Relaxed point defects in GaSe (P63/mmc)

Each is one defect in a periodic cell, named by the atoms that it adds and removes. Nearby atoms may have rearranged, and its site needn't be the most stable one. Unless it was free, the lattice is the bulk crystal's, which may come from another functional.

One interstitial Se atom (Ga28Se29, charge +4), loosely relaxed in r2SCAN+rVV10:
57
Lattice="7.5076 6.5018 0 -1.8769 9.7527 0 0 0 16.1148" pbc="T T T"
Se 0.019 4.36 1.543
Se 3.767 4.345 1.578
Se 1.897 7.577 1.586
Se 5.631 7.582 1.551
Se 0.025 10.834 1.557
Se 3.779 10.835 1.602
Se 5.637 14.089 1.586
Ga 0.001 2.182 2.628
Ga 1.877 5.409 2.719
Ga 5.636 5.433 2.703
Ga 0.012 8.671 2.673
Ga 3.763 8.662 2.706
Ga 1.885 11.929 2.671
Ga 5.657 11.92 2.711
Ga -0.052 2.211 5.053
Ga 5.634 5.43 5.15
Ga 0.01 8.578 5.118
Ga 3.74 8.666 5.149
Ga 1.961 11.983 5.122
Ga 1.893 5.414 5.157
Ga 5.637 11.929 5.157
Se 0.034 10.831 6.069
Se 0.011 4.329 6.274
Se 3.782 4.34 6.304
Se 1.889 7.576 6.302
Se 5.648 7.603 6.253
Se 3.773 10.836 6.277
Se 5.644 14.095 6.289
Se 0.727 1.831 8.436
Se 1.86 5.393 9.775
Se 5.603 5.443 9.76
Se 3.742 8.658 9.794
Se 5.621 11.905 9.799
Se -0.012 8.534 9.858
Se 2.026 11.939 9.869
Se -0.159 2.251 10.578
Ga 0.104 10.771 10.673
Ga 3.751 4.378 10.987
Ga 1.93 7.53 11.001
Ga 3.856 10.769 11.045
Ga 5.526 14.062 10.989
Ga 0.012 4.691 11.155
Ga 5.315 7.39 11.157
Ga 3.716 4.406 13.423
Ga 1.911 7.572 13.441
Ga -0.08 10.86 13.44
Ga 5.496 14.057 13.427
Ga 3.791 10.789 13.464
Ga -0.042 4.481 13.564
Ga 5.47 7.538 13.564
Se -0.075 8.672 14.426
Se 1.82 11.925 14.436
Se -0.083 2.199 14.488
Se 5.568 5.386 14.682
Se 1.877 5.457 14.679
Se 3.671 8.701 14.714
Se 5.548 11.96 14.694
